Relaxed crystal structures

Cr3B2 (P4/mbm), no spin, relaxed in r2SCAN:
{"group": "P4/mbm", "cell": {"a": 5.538, "c": 2.867}, "sites": [["Cr", "2a", 0, 0, 0], ["Cr", "4h", 0.1758, 0.6758, 0.5], ["B", "4g", 0.3846, 0.8846, 0]]}

Cr2B (Fddd), no spin, relaxed in r2SCAN:
{"group": "Fddd", "origin": 2, "cell": {"a": 4.189, "b": 7.292, "c": 14.51}, "sites": [["Cr", "16f", 0.125, 0.2902, 0.125], ["Cr", "16g", 0.125, 0.125, 0.542], ["B", "16g", 0.125, 0.125, 0.2506]]}
